Relaxed structures from a DFT study of the asymmetric 33.6° grain boundary (-2 -13 5)/(-3 -3 2) (Σ33) in CsCl-type IrAl

They can include metastable forms and reference structures, such as a clean host or a free molecule. Learned potentials proposed many of the starting structures, and made any amorphous part.

A form of the boundary (152 Al and 152 Ir atoms), relaxed in r2SCAN:
304
Lattice="9.9287 0 0.0113 0 12.7008 0.0015 2.7874 -2.9696 33.2745" pbc="T T T"
Ir 2.714 8.816 0.105
Al 7.681 8.816 0.105
Al 3.151 1.063 0.317
Ir 8.131 1.074 0.338
Ir 3.617 6.003 0.535
Al 8.579 6.003 0.539
Ir 9.04 10.939 0.735
Al 4.073 10.935 0.754
Ir 4.503 3.182 0.931
Al 9.477 3.187 0.982
Al 4.979 8.115 1.192
Ir 9.939 8.122 1.156
Al 0.463 0.365 1.395
Ir 5.429 0.358 1.358
Ir 0.912 5.301 1.595
Al 5.87 5.293 1.62
Al 1.38 10.239 1.821
Ir 6.346 10.238 1.819
Ir 1.802 2.488 2.022
Al 6.771 2.499 2.032
Al 2.272 7.419 2.246
Ir 7.238 7.422 2.23
Ir 2.724 12.359 2.404
Al 7.702 12.372 2.446
Al 3.177 4.595 2.706
Ir 8.138 4.603 2.659
Ir 3.643 9.524 2.862
Al 8.627 9.544 2.889
Al 4.085 1.79 3.066
Ir 9.045 1.789 3.13
Ir 4.541 6.719 3.323
Al 9.506 6.733 3.322
Al 4.984 11.642 3.521
Ir 9.97 11.671 3.479
Ir 5.419 3.876 3.686
Al 0.439 3.905 3.801
Ir 0.972 8.851 3.942
Al 5.948 8.845 4.014
Ir 6.356 1.088 4.113
Al 1.385 1.104 4.181
Ir 1.829 6.035 4.368
Al 6.803 6.052 4.391
Ir 7.295 11.01 4.533
Al 2.276 10.9 4.657
Ir 2.74 3.176 4.771
Al 7.689 3.14 4.873
Al 3.274 8.164 5.048
Ir 8.289 8.2 5.008
Ir 3.646 0.378 5.086
Al 8.625 0.411 5.34
Ir 9.007 5.385 5.452
Al 4.043 5.537 5.622
Ir 4.519 10.281 5.624
Al 9.557 10.295 5.709
Al 4.983 2.372 5.977
Ir 9.95 2.467 5.986
Ir 1.038 -0.332 6.18
Al 5.939 -0.247 6.206
Ir 5.755 7.53 6.161
Al 0.86 7.559 6.164
Al 1.336 4.544 6.327
Ir 6.249 4.496 6.322
Al 6.729 9.81 6.717
Ir 8.157 11.665 7.305
Al 8.541 7.846 7.442
Al 2.3 1.66 7.526
Ir 3.596 3.905 7.461
Al 8.554 3.924 7.468
Ir 3.504 8.119 7.538
Ir 3.747 -0.464 7.58
Al 2.251 10.243 7.792
Ir 7.221 1.736 7.855
Al 2.366 6.049 8.189
Ir 7.229 5.96 8.208
Al 5.979 -0.503 8.725
Ir 0.965 3.798 8.673
Al 5.854 3.774 8.679
Al 5.821 8.048 8.673
Ir 0.854 8.112 8.651
Ir 0.955 -0.402 8.785
Al 9.531 1.674 8.924
Al 9.43 10.208 9.059
Al 9.555 5.943 9.227
Ir 4.546 1.68 9.311
Ir 4.539 5.93 9.414
Ir 4.548 10.152 9.382
Al 3.206 3.767 9.944
Al 3.175 -0.426 9.973
Ir 8.222 -0.351 9.953
Ir 8.197 3.808 9.971
Al 3.15 8.076 9.988
Ir 8.154 8.093 9.963
Al 6.833 10.177 10.439
Al 6.827 1.702 10.453
Ir 1.844 1.693 10.608
Ir 1.821 5.909 10.648
Al 6.832 5.942 10.616
Ir 1.793 10.157 10.63
Ir 5.483 -0.414 11.247
Al 10.42 -0.407 11.236
Ir 5.486 3.804 11.244
Al 10.428 3.779 11.198
Al 10.398 8.054 11.187
Ir 5.465 8.051 11.257
Al 4.111 1.69 11.799
Al 4.094 10.165 11.82
Ir 9.066 1.706 11.868
Al 4.115 5.928 11.853
Ir 9.084 5.916 11.896
Ir 9.044 10.174 11.853
Ir 2.772 -0.425 12.526
Al 7.725 -0.413 12.462
Ir 2.769 3.81 12.518
Al 7.731 3.801 12.487
Ir 2.748 8.036 12.524
Al 7.721 8.053 12.476
Al 1.405 1.693 13.097
Ir 6.364 1.696 13.133
Al 1.403 5.923 13.147
Al 1.39 10.164 13.108
Ir 6.359 10.166 13.135
Ir 6.372 5.925 13.157
Al 5.024 -0.424 13.763
Ir 9.982 -0.423 13.779
Al 5.019 3.803 13.762
Ir 9.992 3.804 13.79
Ir 9.976 8.049 13.779
Al 5.016 8.05 13.764
Ir 3.665 1.69 14.411
Al 8.628 1.692 14.378
Ir 3.668 5.926 14.423
Al 8.631 5.925 14.403
Ir 3.658 10.157 14.415
Al 8.619 10.165 14.377
Al 2.313 -0.424 15.044
Ir 7.279 -0.421 15.045
Al 2.316 3.803 15.039
Ir 7.277 3.809 15.048
Al 2.309 8.047 15.048
Ir 7.277 8.044 15.05
Al 5.924 1.69 15.667
Ir 10.89 1.687 15.682
Al 5.925 5.928 15.684
Ir 10.888 5.928 15.69
Al 5.923 10.161 15.668
Ir 10.882 10.163 15.679
Ir 4.574 -0.428 16.322
Al 9.535 -0.424 16.319
Ir 4.571 3.809 16.318
Al 9.534 3.805 16.313
Ir 4.572 8.043 16.325
Al 9.532 8.048 16.32
Ir 8.182 1.692 16.947
Ir 8.18 10.163 16.95
Al 3.222 1.687 16.951
Al 3.219 5.93 16.959
Ir 8.183 5.926 16.954
Al 3.219 10.159 16.953
Ir 1.872 -0.428 17.592
Al 6.83 -0.426 17.603
Ir 1.866 3.807 17.582
Al 6.829 3.807 17.588
Ir 1.864 8.049 17.59
Al 6.83 8.046 17.605
Ir 5.476 1.691 18.221
Al 10.445 1.688 18.224
Ir 5.477 5.926 18.224
Al 10.438 5.932 18.232
Ir 5.475 10.156 18.227
Al 10.441 10.159 18.228
Ir 9.086 3.809 18.849
Al 4.135 -0.43 18.895
Ir 9.096 -0.422 18.857
Al 4.123 3.81 18.869
Al 4.126 8.043 18.894
Ir 9.089 8.045 18.861
Ir 2.778 1.687 19.493
Al 7.738 1.685 19.508
Ir 2.762 5.931 19.481
Al 7.735 5.932 19.51
Ir 2.772 10.158 19.492
Al 7.73 10.159 19.509
Ir 6.395 -0.431 20.136
Ir 6.381 3.81 20.115
Al 11.351 3.813 20.125
Ir 6.39 8.039 20.139
Al 11.364 -0.429 20.164
Al 11.349 8.042 20.175
Ir 10.006 1.699 20.747
Ir 9.982 10.161 20.746
Al 5.033 1.682 20.795
Al 5.023 5.934 20.785
Ir 9.985 5.926 20.754
Al 5.029 10.148 20.81
Ir 3.71 -0.439 21.418
Ir 3.67 3.82 21.375
Al 8.639 3.807 21.418
Ir 3.688 8.029 21.404
Al 8.66 -0.43 21.451
Al 8.643 8.045 21.473
Ir 7.289 1.684 22.014
Ir 7.268 5.931 22.028
Al 2.334 10.142 22.036
Ir 7.27 10.149 22.025
Al 2.356 1.682 22.085
Al 2.326 5.957 22.073
Ir 10.961 -0.422 22.642
Ir 10.933 3.826 22.623
Al 5.922 3.793 22.655
Ir 10.91 8.043 22.664
Al 5.921 -0.442 22.832
Al 5.927 8.033 22.819
Ir 4.6 1.642 23.309
Al 9.603 1.66 23.284
Ir 4.556 5.927 23.301
Al 9.548 5.968 23.327
Ir 4.532 10.086 23.319
Al 9.579 10.161 23.299
Ir 8.206 -0.417 23.889
Ir 8.215 3.806 23.857
Al 3.199 3.792 24.045
Ir 8.207 8.055 23.961
Al 3.324 -0.472 24.213
Al 3.223 8.062 24.347
Ir 11.799 10.137 24.487
Al 6.775 10.239 24.547
Ir 11.9 1.623 24.621
Al 6.933 1.687 24.599
Ir 11.789 5.937 24.599
Al 6.9 5.961 24.593
Al 10.388 3.686 25.082
Ir 5.525 3.775 25.064
Ir 5.533 7.999 25.416
Al 10.503 -0.507 25.48
Ir 9.25 1.617 25.734
Al 10.454 8.076 25.745
Ir 9.007 10.199 25.691
Al 4.213 1.889 25.83
Al 4.2 5.812 25.803
Ir 9.158 5.83 25.811
Ir 4.597 -1.93 25.967
Al 6.025 -0.075 26.554
Ir 6.505 5.239 26.949
Al 11.418 5.191 26.945
Ir 6.999 2.205 27.111
Al 11.894 2.176 27.108
Al 6.815 9.982 27.066
Ir 11.716 10.067 27.092
Ir 2.804 7.268 27.285
Al 7.771 7.363 27.295
Al 3.197 -0.56 27.563
Ir 8.235 -0.546 27.648
Al 8.711 4.199 27.65
Ir 3.747 4.35 27.819
Al 4.129 9.324 27.932
Al 9.48 1.571 28.223
Ir 9.108 9.357 28.186
Ir 4.465 1.536 28.264
Al 5.064 6.595 28.399
Ir 10.014 6.56 28.501
Al 10.477 -1.165 28.615
Ir 5.459 -1.275 28.739
Al 5.951 3.683 28.88
Ir 10.925 3.7 28.904
Al 11.369 8.631 29.091
Ir 6.397 8.647 29.159
Al 6.805 0.89 29.258
Ir 11.782 0.885 29.329
Al 12.315 5.831 29.47
Ir 7.335 5.859 29.585
Ir 2.784 -1.936 29.792
Al 7.77 -1.907 29.75
Al 3.247 3.003 29.949
Ir 8.213 3.017 29.949
Ir 3.709 7.947 30.142
Al 8.669 7.946 30.205
Al 4.127 0.191 30.383
Ir 9.111 0.211 30.41
Ir 4.616 5.132 30.613
Al 9.577 5.141 30.566
Al 5.052 -2.637 30.826
Ir 10.029 -2.624 30.868
Ir 5.516 2.313 31.042
Al 10.482 2.317 31.026
Al 5.983 7.236 31.24
Ir 10.952 7.247 31.25
Ir 6.407 -0.503 31.453
Al 11.374 -0.504 31.451
Al 6.884 4.442 31.651
Ir 11.842 4.434 31.676
Ir 7.325 9.377 31.913
Al 12.291 9.371 31.876
Ir 2.815 1.613 32.116
Al 7.775 1.62 32.079
Al 3.276 6.549 32.29
Ir 8.251 6.554 32.341
Ir 3.713 -1.204 32.537
Al 8.681 -1.2 32.518
Al 4.174 3.732 32.733
Ir 9.137 3.732 32.737
Ir 4.623 8.662 32.933
Al 9.603 8.673 32.955
Al 5.073 0.919 33.167
Ir 10.04 0.919 33.167

A form of the boundary (146 Al and 146 Ir atoms), relaxed in r2SCAN:
292
Lattice="9.9287 0 0.0072 0 12.7008 -0.0009 1.7537 1.3618 32.0409" pbc="T T T"
Ir 2.701 8.817 0.083
Al 7.669 8.815 0.106
Al 3.162 1.053 0.329
Ir 8.126 1.058 0.32
Ir 3.619 6.002 0.531
Al 8.579 6.003 0.542
Al 4.062 10.943 0.733
Ir 9.03 10.945 0.752
Ir 4.532 3.184 0.984
Al 9.488 3.182 0.965
Ir 9.926 8.117 1.147
Al 4.968 8.121 1.173
Al 0.462 0.354 1.4
Ir 5.429 0.359 1.382
Ir 0.912 5.309 1.593
Al 5.887 5.295 1.622
Al 1.355 10.244 1.818
Ir 6.324 10.241 1.782
Ir 1.828 2.479 1.991
Al 6.792 2.481 2.055
Al 2.26 7.423 2.242
Ir 7.236 7.422 2.227
Ir 2.728 12.355 2.448
Al 7.693 12.355 2.486
Al 3.186 4.62 2.669
Ir 8.141 4.618 2.676
Ir 3.612 9.542 2.811
Al 8.588 9.546 2.894
Al 4.092 1.769 3.124
Ir 9.052 1.788 3.058
Ir 4.559 6.705 3.283
Al 9.498 6.741 3.361
Al 4.998 11.664 3.523
Ir 9.953 11.653 3.511
Al 0.494 3.922 3.712
Ir 5.464 3.899 3.781
Al 5.908 8.849 3.948
Ir 0.914 8.853 3.924
Ir 6.356 1.086 4.146
Al 1.398 1.081 4.155
Ir 1.841 6.011 4.33
Al 6.809 6.035 4.454
Ir 7.266 10.961 4.615
Al 2.238 10.962 4.723
Ir 2.774 3.231 4.751
Al 7.74 3.226 4.832
Al 3.194 8.133 4.893
Ir 8.168 8.198 5.045
Ir 3.675 0.392 5.202
Al 8.541 0.353 5.281
Ir 9.112 5.331 5.439
Al 4.165 5.227 5.546
Ir 4.511 10.242 5.494
Ir 9.995 2.548 5.737
Al 9.516 10.299 5.795
Al 5.061 2.522 6.042
Ir 5.449 7.486 6.063
Al 0.554 7.713 6.21
Ir 0.8 12.505 6.232
Al 5.95 12.339 6.359
Al 1.475 4.569 6.553
Ir 6.463 4.588 6.641
Al 2.45 1.932 6.828
Ir 7.393 1.823 6.88
Ir 2.817 6.712 6.932
Al 6.744 9.604 6.911
Al 7.757 6.729 7.009
Al 2.797 9.359 7.141
Al 2.714 12.101 7.744
Ir 4.583 1.027 7.953
Al 8.898 3.834 8.022
Al 5.183 6.077 8.137
Ir 10.177 6.089 8.099
Ir 0.634 10.249 8.102
Ir 10.346 1.706 8.249
Ir 4.853 10.851 8.152
Al 9.02 12.291 8.405
Ir 4.006 3.84 8.536
Al 9.094 8.314 8.707
Ir 4.093 8.187 8.881
Ir 7.606 5.936 9.328
Al 2.608 5.958 9.297
Ir 7.634 10.265 9.306
Al 2.647 1.745 9.41
Ir 7.673 1.732 9.416
Al 2.733 10.223 9.546
Al 6.288 3.812 9.63
Al 6.204 12.373 9.67
Al 6.379 8.127 9.811
Ir 1.289 3.869 9.965
Ir 1.319 8.103 10.045
Ir 1.336 12.333 10.067
Ir 4.972 1.788 10.591
Ir 4.94 5.95 10.624
Al 9.874 5.944 10.58
Al 9.876 10.252 10.568
Al 9.87 1.746 10.65
Ir 5.009 10.174 10.74
Al 3.578 3.864 11.122
Al 3.647 12.338 11.113
Ir 8.524 3.85 11.268
Al 3.609 8.08 11.282
Ir 8.542 8.076 11.262
Ir 8.51 12.332 11.281
Al 7.183 5.952 11.847
Ir 2.244 1.747 11.916
Al 7.173 1.746 11.88
Ir 2.237 5.975 11.888
Al 7.225 10.217 11.857
Ir 2.23 10.216 11.97
Al 0.871 3.86 12.452
Ir 5.829 3.861 12.518
Al 0.884 8.09 12.499
Al 0.858 12.33 12.512
Ir 5.831 12.336 12.524
Ir 5.867 8.067 12.558
Al 4.502 1.746 13.114
Al 4.495 5.963 13.141
Ir 9.462 1.741 13.191
Ir 9.459 5.979 13.158
Al 4.503 10.212 13.175
Ir 9.455 10.197 13.175
Ir 3.129 3.858 13.782
Al 8.093 3.858 13.75
Ir 3.14 8.085 13.819
Al 8.107 8.085 13.788
Ir 3.133 12.331 13.799
Al 8.093 12.325 13.77
Al 1.793 1.742 14.427
Ir 6.753 1.741 14.44
Al 1.786 5.967 14.414
Ir 6.757 5.966 14.438
Ir 6.759 10.208 14.445
Al 1.788 10.21 14.459
Al 5.394 3.854 15.035
Al 5.399 12.328 15.042
Ir 10.359 3.86 15.053
Al 5.406 8.086 15.063
Ir 10.366 8.087 15.074
Ir 10.357 12.32 15.076
Ir 4.052 1.742 15.697
Al 9.005 1.738 15.715
Ir 4.044 5.969 15.698
Al 9.009 5.97 15.69
Ir 4.054 10.206 15.713
Al 9.012 10.205 15.717
Al 2.693 3.855 16.323
Ir 7.652 3.854 16.327
Al 2.697 8.09 16.35
Ir 7.662 8.091 16.342
Al 2.701 12.322 16.325
Ir 7.654 12.318 16.343
Ir 1.349 1.74 16.963
Al 6.307 1.733 16.997
Ir 1.34 5.974 16.966
Al 6.3 5.974 16.977
Ir 1.347 10.2 16.986
Al 6.312 10.206 17.005
Ir 4.947 3.852 17.595
Al 9.918 3.851 17.581
Ir 4.948 8.094 17.602
Al 9.92 8.094 17.626
Ir 4.953 12.319 17.6
Al 9.913 12.318 17.612
Ir 8.572 1.729 18.241
Ir 8.565 5.976 18.221
Al 3.613 1.735 18.269
Al 3.599 5.975 18.252
Al 3.613 10.202 18.289
Ir 8.576 10.203 18.258
Ir 2.243 12.319 18.849
Al 7.203 3.849 18.865
Ir 2.25 3.863 18.865
Ir 2.247 8.081 18.882
Al 7.211 8.098 18.899
Al 7.204 12.314 18.926
Ir 5.874 1.725 19.515
Al 10.848 1.731 19.528
Ir 5.838 5.993 19.482
Al 10.822 5.97 19.541
Ir 5.877 10.2 19.522
Al 10.835 10.201 19.588
Ir 9.476 3.844 20.07
Ir 9.462 12.313 20.123
Al 4.481 3.843 20.183
Al 4.523 8.108 20.193
Ir 9.469 8.086 20.151
Al 4.532 12.314 20.16
Ir 3.196 1.728 20.758
Ir 3.164 5.984 20.778
Al 8.097 5.98 20.757
Ir 3.182 10.21 20.772
Al 8.059 1.722 20.927
Al 8.128 10.197 20.918
Ir 6.697 3.886 21.3
Ir 6.765 8.111 21.415
Al 1.835 12.314 21.389
Ir 6.734 12.273 21.449
Al 1.829 3.809 21.471
Al 1.832 8.116 21.46
Ir 10.369 1.728 21.972
Ir 10.386 5.957 21.994
Ir 10.416 10.191 22.074
Al 5.326 5.933 22.229
Al 5.501 1.688 22.37
Al 5.417 10.249 22.41
Al 8.973 3.837 22.494
Ir 4.033 12.328 22.623
Al 9.059 12.315 22.629
Ir 4.072 3.795 22.733
Ir 4.099 8.124 22.712
Al 9.098 8.102 22.742
Ir 7.613 5.873 23.159
Al 2.612 5.747 23.333
Ir 7.7 10.22 23.504
Al 2.685 1.769 23.634
Ir 1.36 12.354 23.791
Ir 6.853 3.21 23.888
Ir 11.072 3.811 23.937
Ir 1.529 7.971 23.94
Al 6.523 7.983 23.903
Al 2.808 10.227 24.018
Ir 7.123 13.033 24.086
Al 8.992 1.959 24.296
Al 8.909 4.701 24.898
Al 3.949 7.331 25.031
Al 4.962 4.456 25.129
Ir 8.888 7.348 25.108
Al 9.255 12.129 25.212
Ir 4.313 12.237 25.159
Ir 5.243 9.473 25.399
Al 10.231 9.492 25.486
Al 5.756 1.721 25.681
Ir 10.906 1.555 25.808
Al 11.152 6.347 25.83
Ir 6.257 6.574 25.977
Al 6.645 11.538 25.998
Al 2.19 3.761 26.245
Ir 1.71 11.512 26.303
Ir 7.194 3.818 26.546
Al 7.541 8.834 26.494
Ir 2.594 8.729 26.601
Al 3.165 13.707 26.759
Ir 8.03 13.668 26.838
Ir 3.538 5.863 26.994
Al 8.512 5.927 27.146
Al 3.966 10.834 27.208
Al 9.468 3.099 27.317
Ir 8.932 10.829 27.289
Ir 4.44 3.099 27.425
Al 4.897 8.025 27.586
Ir 9.865 8.049 27.71
Ir 5.35 12.974 27.893
Al 10.308 12.979 27.885
Al 5.797 5.211 28.091
Ir 10.791 5.207 28.116
Al 11.212 10.138 28.327
Ir 6.241 10.161 28.258
Ir 1.753 2.407 28.528
Al 6.708 2.396 28.517
Al 2.208 7.319 28.679
Ir 7.147 7.355 28.756
Al 7.614 12.291 28.916
Ir 2.653 12.272 28.981
Al 3.118 4.514 29.146
Ir 8.094 4.518 29.228
Ir 3.564 9.442 29.364
Al 8.52 9.44 29.371
Al 4.012 1.705 29.553
Ir 8.978 1.706 29.592
Ir 4.47 6.638 29.812
Al 9.446 6.637 29.798
Al 4.913 11.579 29.984
Ir 9.878 11.582 30.048
Al 10.351 3.816 30.221
Ir 5.381 3.819 30.258
Al 5.818 8.765 30.418
Ir 10.794 8.751 30.447
Al 11.244 13.706 30.64
Ir 6.277 13.701 30.658
Ir 1.78 5.943 30.893
Al 6.737 5.94 30.866
Al 2.218 10.878 31.074
Ir 7.173 10.877 31.056
Ir 2.676 3.115 31.288
Al 7.644 3.118 31.307
Al 3.127 8.058 31.498
Ir 8.087 8.058 31.509
Ir 3.579 13.002 31.719
Al 8.544 13.007 31.711
Al 4.037 5.245 31.933
Ir 9.005 5.244 31.957

A form of the boundary (146 Al and 146 Ir atoms), relaxed in r2SCAN:
292
Lattice="9.9287 0 0.0079 0 12.7008 -0.0095 1.7452 1.326 32.0235" pbc="T T T"
Ir 2.701 8.817 0.083
Al 7.668 8.815 0.097
Al 3.163 1.054 0.336
Ir 8.128 1.056 0.319
Ir 3.618 6.002 0.534
Al 8.58 6.003 0.539
Al 4.061 10.942 0.73
Ir 9.026 10.942 0.739
Ir 4.531 3.184 0.99
Al 9.488 3.184 0.969
Ir 9.923 8.116 1.144
Al 4.967 8.122 1.168
Al 0.463 0.353 1.401
Ir 5.43 0.358 1.382
Ir 0.91 5.307 1.596
Al 5.886 5.297 1.618
Al 1.353 10.241 1.815
Ir 6.325 10.24 1.775
Ir 1.833 2.483 2.015
Al 6.793 2.481 2.053
Al 2.255 7.42 2.245
Ir 7.234 7.423 2.22
Ir 2.727 12.353 2.448
Al 7.694 12.351 2.481
Al 3.183 4.626 2.679
Ir 8.141 4.618 2.67
Ir 3.61 9.541 2.808
Al 8.584 9.544 2.89
Al 4.096 1.769 3.131
Ir 9.052 1.787 3.055
Ir 4.555 6.709 3.279
Al 9.493 6.738 3.363
Ir 9.949 11.65 3.503
Al 4.999 11.656 3.518
Al 0.489 3.926 3.724
Ir 5.466 3.904 3.777
Ir 0.906 8.85 3.915
Al 5.908 8.853 3.942
Ir 6.359 1.08 4.144
Al 1.392 1.074 4.158
Ir 1.83 6.009 4.336
Al 6.813 6.047 4.436
Ir 7.264 10.962 4.613
Al 2.234 10.947 4.721
Ir 2.772 3.229 4.766
Al 7.741 3.227 4.823
Al 3.185 8.139 4.891
Ir 8.166 8.197 5.042
Ir 3.677 0.376 5.196
Al 8.542 0.346 5.283
Ir 9.101 5.327 5.438
Al 4.148 5.259 5.522
Ir 4.512 10.24 5.493
Ir 9.984 2.542 5.739
Al 9.505 10.298 5.788
Al 5.072 2.487 5.991
Ir 5.452 7.489 6.05
Al 0.55 7.759 6.238
Ir 0.801 12.489 6.226
Al 5.951 12.332 6.373
Al 1.453 4.544 6.618
Ir 6.437 4.592 6.596
Al 2.392 1.86 6.797
Ir 7.395 1.826 6.876
Ir 2.785 6.734 6.922
Al 6.74 9.595 6.912
Al 7.746 6.718 7.015
Al 2.788 9.341 7.139
Ir 3.726 3.908 7.826
Al 2.723 12.095 7.759
Ir 4.596 1.058 7.952
Al 8.874 3.806 8.071
Al 5.133 6.076 8.112
Ir 10.119 6.097 8.092
Ir 0.623 10.245 8.093
Ir 10.302 1.666 8.244
Ir 4.841 10.83 8.151
Al 8.984 12.272 8.437
Al 9.085 8.315 8.704
Ir 4.093 8.179 8.887
Al 6.018 3.667 9.215
Ir 7.52 5.805 9.299
Al 2.601 5.943 9.271
Ir 7.616 10.237 9.308
Ir 7.624 1.729 9.435
Al 2.667 1.759 9.376
Al 2.72 10.204 9.545
Al 6.182 12.349 9.673
Al 6.376 8.076 9.811
Ir 1.286 3.856 9.885
Ir 1.303 8.08 10.033
Ir 1.335 12.319 10.057
Al 9.861 1.722 10.645
Ir 4.979 1.761 10.631
Ir 4.926 5.896 10.611
Al 9.838 5.913 10.559
Al 9.871 10.233 10.564
Ir 5.002 10.15 10.74
Al 3.583 3.831 11.061
Al 3.646 12.318 11.106
Ir 8.525 8.039 11.247
Ir 8.527 3.815 11.264
Al 3.606 8.043 11.275
Ir 8.499 12.305 11.275
Al 7.166 5.909 11.827
Ir 2.242 1.732 11.889
Al 7.168 1.724 11.894
Ir 2.227 5.937 11.857
Al 7.218 10.187 11.86
Ir 2.223 10.189 11.964
Al 0.86 3.833 12.416
Ir 5.82 3.836 12.524
Al 0.879 8.057 12.487
Al 0.855 12.306 12.501
Ir 5.832 12.289 12.544
Ir 5.866 8.048 12.561
Al 4.496 1.717 13.119
Al 4.487 5.933 13.124
Ir 9.452 5.953 13.143
Ir 9.461 1.71 13.184
Al 4.499 10.18 13.174
Ir 9.451 10.167 13.168
Al 8.084 3.832 13.74
Ir 3.115 3.831 13.764
Ir 3.135 8.053 13.805
Al 8.104 8.056 13.783
Ir 3.126 12.303 13.788
Al 8.091 12.294 13.769
Al 1.789 1.717 14.41
Ir 6.752 1.71 14.441
Al 1.779 5.937 14.394
Ir 6.755 5.944 14.428
Al 1.784 10.179 14.454
Ir 6.763 10.176 14.457
Al 5.388 3.829 15.014
Ir 10.351 3.833 15.039
Al 5.396 12.296 15.04
Al 5.403 8.056 15.06
Ir 10.364 8.057 15.067
Ir 10.354 12.29 15.071
Ir 4.044 1.713 15.682
Al 9.003 1.71 15.708
Ir 4.036 5.943 15.681
Al 9.005 5.943 15.681
Ir 4.051 10.174 15.705
Al 9.013 10.174 15.719
Al 2.686 3.829 16.304
Ir 7.649 3.828 16.318
Al 2.694 8.06 16.342
Ir 7.663 8.06 16.342
Al 2.696 12.292 16.315
Ir 7.655 12.29 16.341
Ir 1.345 1.713 16.952
Al 6.303 1.707 16.983
Ir 1.336 5.945 16.957
Al 6.296 5.947 16.963
Ir 1.349 10.17 16.984
Al 6.311 10.174 17.009
Ir 4.936 3.827 17.567
Al 9.915 3.824 17.569
Ir 4.945 8.059 17.595
Al 9.92 8.066 17.629
Ir 4.947 12.293 17.582
Al 9.91 12.286 17.614
Ir 8.573 1.7 18.235
Al 3.595 5.947 18.24
Ir 8.564 5.95 18.219
Al 3.608 1.708 18.254
Al 3.615 10.171 18.283
Ir 8.584 10.171 18.259
Al 7.2 3.822 18.849
Ir 2.239 12.293 18.839
Ir 2.248 3.836 18.855
Ir 2.248 8.05 18.88
Al 7.212 8.07 18.899
Al 7.203 12.285 18.904
Ir 5.867 1.714 19.48
Al 10.845 1.697 19.522
Al 10.82 5.945 19.536
Ir 5.833 5.955 19.462
Ir 5.88 10.167 19.499
Al 10.84 10.17 19.607
Ir 9.476 3.814 20.059
Al 4.531 12.278 20.129
Ir 9.458 12.271 20.134
Al 4.482 3.816 20.164
Al 4.533 8.094 20.197
Ir 9.472 8.065 20.166
Ir 3.2 1.698 20.748
Al 8.093 5.96 20.748
Ir 3.174 5.964 20.776
Ir 3.172 10.187 20.759
Al 8.053 1.685 20.917
Al 8.116 10.172 20.962
Ir 6.697 3.853 21.283
Ir 6.774 8.107 21.412
Ir 6.72 12.242 21.392
Al 1.838 12.281 21.378
Al 1.828 3.77 21.459
Al 1.861 8.09 21.464
Ir 10.364 1.684 21.966
Ir 10.396 5.923 21.99
Ir 10.413 10.147 22.138
Al 5.323 5.927 22.212
Al 5.517 1.653 22.351
Al 8.979 3.798 22.478
Al 9.032 12.243 22.647
Ir 4.075 12.274 22.589
Ir 4.084 3.765 22.715
Ir 4.179 8.197 22.724
Al 9.098 8.06 22.752
Al 5.681 10.335 22.808
Ir 7.606 5.824 23.136
Al 2.614 5.688 23.319
Al 2.715 1.731 23.586
Ir 1.398 12.337 23.779
Ir 6.858 3.173 23.872
Ir 11.076 3.758 23.93
Ir 1.58 7.906 23.931
Al 6.566 7.926 23.911
Al 2.825 10.197 23.952
Ir 7.103 12.945 24.071
Ir 7.973 10.095 24.197
Al 8.976 1.908 24.264
Al 8.911 4.662 24.884
Al 3.954 7.284 25.008
Al 4.959 4.408 25.111
Ir 8.914 7.268 25.101
Ir 4.304 12.177 25.147
Al 9.308 12.142 25.226
Ir 5.263 9.411 25.427
Al 10.247 9.458 25.405
Al 5.748 1.671 25.65
Ir 10.898 1.514 25.797
Al 11.149 6.244 25.785
Ir 6.247 6.514 25.973
Al 6.627 11.516 26.032
Al 2.194 3.705 26.236
Ir 1.715 11.461 26.284
Ir 7.188 3.763 26.53
Al 7.552 8.744 26.501
Ir 2.598 8.675 26.586
Al 3.158 13.657 26.74
Ir 8.022 13.627 26.828
Ir 3.533 5.806 26.981
Al 8.515 5.864 27.132
Al 3.958 10.776 27.2
Al 9.465 3.056 27.302
Ir 8.927 10.773 27.257
Ir 4.435 3.041 27.41
Al 4.886 7.956 27.587
Ir 9.869 7.994 27.687
Ir 5.34 12.922 27.879
Al 10.308 12.929 27.865
Al 5.791 5.15 28.081
Ir 10.793 5.153 28.108
Ir 6.233 10.098 28.246
Al 11.211 10.077 28.299
Al 6.7 2.347 28.505
Ir 1.75 2.353 28.52
Al 2.206 7.264 28.66
Ir 7.144 7.293 28.744
Al 7.603 12.234 28.892
Ir 2.647 12.216 28.968
Al 3.115 4.458 29.133
Ir 8.089 4.462 29.215
Al 8.516 9.377 29.344
Ir 3.558 9.385 29.353
Al 4.005 1.651 29.542
Ir 8.972 1.65 29.575
Ir 4.465 6.58 29.803
Al 9.444 6.583 29.778
Al 4.906 11.522 29.97
Ir 9.866 11.52 30.008
Ir 5.374 3.763 30.248
Al 10.346 3.762 30.208
Al 5.813 8.706 30.406
Ir 10.789 8.696 30.427
Ir 6.269 13.644 30.641
Al 11.236 13.65 30.622
Ir 1.776 5.887 30.879
Al 6.732 5.881 30.855
Ir 7.168 10.819 31.033
Al 2.211 10.819 31.055
Ir 2.673 3.061 31.284
Al 7.638 3.061 31.293
Al 3.119 8 31.484
Ir 8.081 8.001 31.489
Ir 3.572 12.946 31.704
Al 8.536 12.949 31.687
Al 4.031 5.188 31.926
Ir 8.999 5.186 31.94
